Relaxed structures from a DFT study of Si(OEt)4 adsorbed on Si(110), with one H on each top Si atom

They can include metastable forms and reference structures, such as a clean host or a free molecule. Learned potentials proposed many of the starting structures, and made any amorphous part.

A slab (C8H44O4Si61), relaxed in r2SCAN+rVV10 with the first 24 atoms held:
117
Lattice="11.531 0 0 0 10.8715 0 0 0 34" pbc="T T F"
H 0 0.874 5
H 3.844 0.874 5
H 7.687 0.874 5
H 1.922 3.203 5
H 5.766 3.203 5
H 9.609 3.203 5
H 0 6.309 5
H 3.844 6.309 5
H 7.687 6.309 5
H 1.922 8.639 5
H 5.766 8.639 5
H 9.609 8.639 5
Si 0 0 6.214
Si 3.844 0 6.214
Si 7.687 0 6.214
Si 1.922 4.077 6.214
Si 5.766 4.077 6.214
Si 9.609 4.077 6.214
Si 0 5.436 6.214
Si 3.844 5.436 6.214
Si 7.687 5.436 6.214
Si 1.922 9.513 6.214
Si 5.766 9.513 6.214
Si 9.609 9.513 6.214
Si 0 1.359 8.13
Si 3.844 1.359 8.129
Si 7.687 1.359 8.129
Si 1.922 2.718 8.128
Si 5.765 2.718 8.129
Si 9.609 2.718 8.129
Si 0 6.795 8.13
Si 3.843 6.795 8.13
Si 7.687 6.794 8.129
Si 1.921 8.153 8.127
Si 5.766 8.153 8.128
Si 9.609 8.153 8.126
Si 3.843 0 10.048
Si 7.687 0.001 10.049
Si 1.921 4.075 10.047
Si 5.764 4.077 10.049
Si 9.611 4.077 10.048
Si 3.842 5.435 10.05
Si 7.687 5.434 10.048
Si 1.921 9.512 10.044
Si 5.765 9.514 10.046
Si 9.61 9.513 10.042
Si 0 0.001 10.051
Si 0.001 5.435 10.05
Si -0.001 1.355 11.976
Si 3.843 1.356 11.971
Si 7.687 1.366 11.965
Si 1.921 2.717 11.967
Si 5.762 2.721 11.971
Si 9.612 2.721 11.97
Si 0.001 6.79 11.974
Si 3.841 6.794 11.97
Si 7.687 6.794 11.967
Si 1.92 8.154 11.962
Si 5.765 8.152 11.963
Si 9.61 8.151 11.956
Si 1.923 4.084 13.877
Si 5.763 4.09 13.882
Si 9.609 4.087 13.882
Si 0.002 5.431 13.897
Si 3.841 5.435 13.888
Si 7.687 5.43 13.881
Si 1.921 9.508 13.879
Si 5.77 9.52 13.872
Si 9.602 9.517 13.864
Si 0 10.853 13.888
Si 3.841 10.855 13.881
Si 7.687 10.867 13.871
H 3.846 0.861 15.091
H 7.691 0.862 15.091
H 11.528 0.853 15.105
H 1.933 3.19 15.074
H 5.765 3.215 15.095
H 9.595 3.201 15.087
H 0.007 6.306 15.11
H 3.834 6.309 15.102
H 7.688 6.305 15.094
H 1.919 8.612 15.074
H 5.792 8.64 15.081
H 9.569 8.617 15.055
H 3.99 8.856 16.664
H 11.411 8.964 16.662
H 11.283 3.881 16.858
H 1.954 5.082 16.874
H 2.122 10.511 16.974
H 9.521 10.567 16.999
O 2.402 7.867 17.439
H 10.033 8.166 17.43
H 1.04 2.827 17.463
C 3.398 8.88 17.583
C 10.798 8.936 17.574
C 0.465 3.732 17.672
H 3.597 0.136 17.819
C 1.384 4.923 17.798
C 2.803 10.258 17.791
C 10.17 10.285 17.831
H 10.937 0.181 17.944
O 0.604 6.09 18.069
H 4.059 8.618 18.415
H 11.433 3.582 18.595
H 2.107 4.766 18.608
Si 1.282 7.487 18.553
O 0.083 8.575 18.69
H 2.246 10.31 18.728
H 9.571 10.258 18.742
O 2.035 7.412 19.989
H 0.124 5.636 20.789
C 1.368 7.338 21.25
H 0.542 8.058 21.268
H 1.69 5.224 21.506
C 0.865 5.938 21.531
H 2.097 7.644 22.003
H 0.401 5.894 22.519

A slab (C8H44O4Si61), relaxed in r2SCAN+rVV10 with the first 24 atoms held:
117
Lattice="11.531 0 0 0 10.8715 0 0 0 34" pbc="T T F"
H 0 0.874 5
H 3.844 0.874 5
H 7.687 0.874 5
H 1.922 3.203 5
H 5.766 3.203 5
H 9.609 3.203 5
H 0 6.309 5
H 3.844 6.309 5
H 7.687 6.309 5
H 1.922 8.639 5
H 5.766 8.639 5
H 9.609 8.639 5
Si 0 0 6.214
Si 3.844 0 6.214
Si 7.687 0 6.214
Si 1.922 4.077 6.214
Si 5.766 4.077 6.214
Si 9.609 4.077 6.214
Si 0 5.436 6.214
Si 3.844 5.436 6.214
Si 7.687 5.436 6.214
Si 1.922 9.513 6.214
Si 5.766 9.513 6.214
Si 9.609 9.513 6.214
Si 0 1.357 8.13
Si 3.844 1.358 8.129
Si 7.688 1.359 8.128
Si 1.922 2.717 8.127
Si 5.766 2.716 8.126
Si 9.61 2.718 8.13
Si 0.001 6.796 8.128
Si 3.844 6.797 8.128
Si 7.689 6.796 8.129
Si 1.923 8.155 8.13
Si 5.766 8.154 8.13
Si 9.61 8.155 8.129
Si 1.923 4.079 10.042
Si 5.766 4.079 10.039
Si 9.611 4.079 10.049
Si 0.002 5.438 10.047
Si 3.845 5.438 10.046
Si 7.688 5.437 10.047
Si 7.688 10.87 10.046
Si 3.845 0 10.051
Si 1.925 9.51 10.052
Si 5.766 9.51 10.052
Si 9.609 9.51 10.051
Si 0.001 10.869 10.051
Si 0.004 1.361 11.968
Si 3.847 1.366 11.965
Si 7.686 1.368 11.957
Si 1.923 2.724 11.96
Si 5.766 2.731 11.96
Si 9.613 2.72 11.969
Si 0.003 6.793 11.97
Si 3.846 6.783 11.976
Si 7.686 6.786 11.975
Si 1.928 8.15 11.974
Si 9.608 8.148 11.971
Si 5.765 8.15 11.974
Si 3.844 0.009 13.884
Si 7.694 0.002 13.865
Si 1.923 4.073 13.881
Si 5.766 4.069 13.892
Si 9.611 4.083 13.885
Si 0.005 5.423 13.879
Si 3.847 5.414 13.891
Si 7.683 5.417 13.888
Si 1.93 9.525 13.881
Si 5.767 9.538 13.874
Si 9.611 9.524 13.876
Si 0.004 10.864 13.88
H 5.759 3.13 15.049
H 0 0.864 15.096
H 3.845 0.882 15.098
H 7.708 0.886 15.071
H 1.911 3.171 15.068
H 9.616 3.207 15.098
H 0.004 6.305 15.088
H 3.842 6.318 15.081
H 7.7 6.312 15.085
H 1.932 8.654 15.099
H 5.773 8.674 15.095
H 9.6 8.659 15.097
H 5.852 6.979 16.525
H 5.871 0.162 16.805
H 2.207 5.887 16.761
H 6.972 2.416 16.93
H 0.452 4.104 16.922
O 5.623 5.042 17.111
O 3.052 4.117 17.389
C 5.851 6.41 17.459
O 5.016 2.516 17.584
C 2.161 5.206 17.62
H 7.983 6.167 17.562
C 6.321 0.52 17.732
C 6.349 2.031 17.746
H 7.335 0.12 17.801
C 0.756 4.676 17.799
Si 4.597 4.051 17.888
H 0.054 5.501 17.934
H 5.032 6.789 18.079
C 7.171 6.558 18.179
H 7.372 7.611 18.387
H 2.473 5.772 18.507
H 5.734 0.136 18.568
H 6.771 2.401 18.689
H 0.698 4.021 18.671
H 7.152 6.011 19.123
O 4.703 4.477 19.463
H 2.905 3.629 20.069
H 4.676 1.893 20.316
C 3.889 3.892 20.479
C 4.555 2.669 21.073
H 3.737 4.659 21.242
H 5.539 2.928 21.468
H 3.951 2.264 21.888

The free adsorbate (C8H20O4Si), relaxed in r2SCAN+rVV10:
33
C8H20O4Si
Si 0.072 -0.299 -0.042
C 1.831 3.223 -0.403
C 0.918 2.111 -0.862
O 0.86 1.109 0.155
H 2.837 2.843 -0.224
H 1.459 3.663 0.523
H 1.886 4.005 -1.162
H 1.29 1.667 -1.792
H -0.092 2.488 -1.053
C -3.732 -0.227 -1.118
C -2.413 -0.912 -0.85
O -1.438 0.076 -0.513
H -4.494 -0.961 -1.385
H -4.068 0.316 -0.234
H -3.631 0.483 -1.939
H -2.512 -1.626 -0.023
H -2.074 -1.467 -1.731
C 3.118 -1.131 -1.304
C 1.91 -2.007 -1.042
O 0.692 -1.274 -1.182
H 3.062 -0.692 -2.302
H 3.176 -0.323 -0.573
H 4.035 -1.721 -1.237
H 1.864 -2.824 -1.765
H 1.96 -2.446 -0.041
C -1.567 -0.459 2.947
C -0.084 -0.517 2.647
O 0.166 -1.099 1.368
H -2.005 -1.457 2.901
H -1.736 -0.054 3.946
H -2.082 0.179 2.226
H 0.361 0.482 2.689
H 0.431 -1.145 3.378
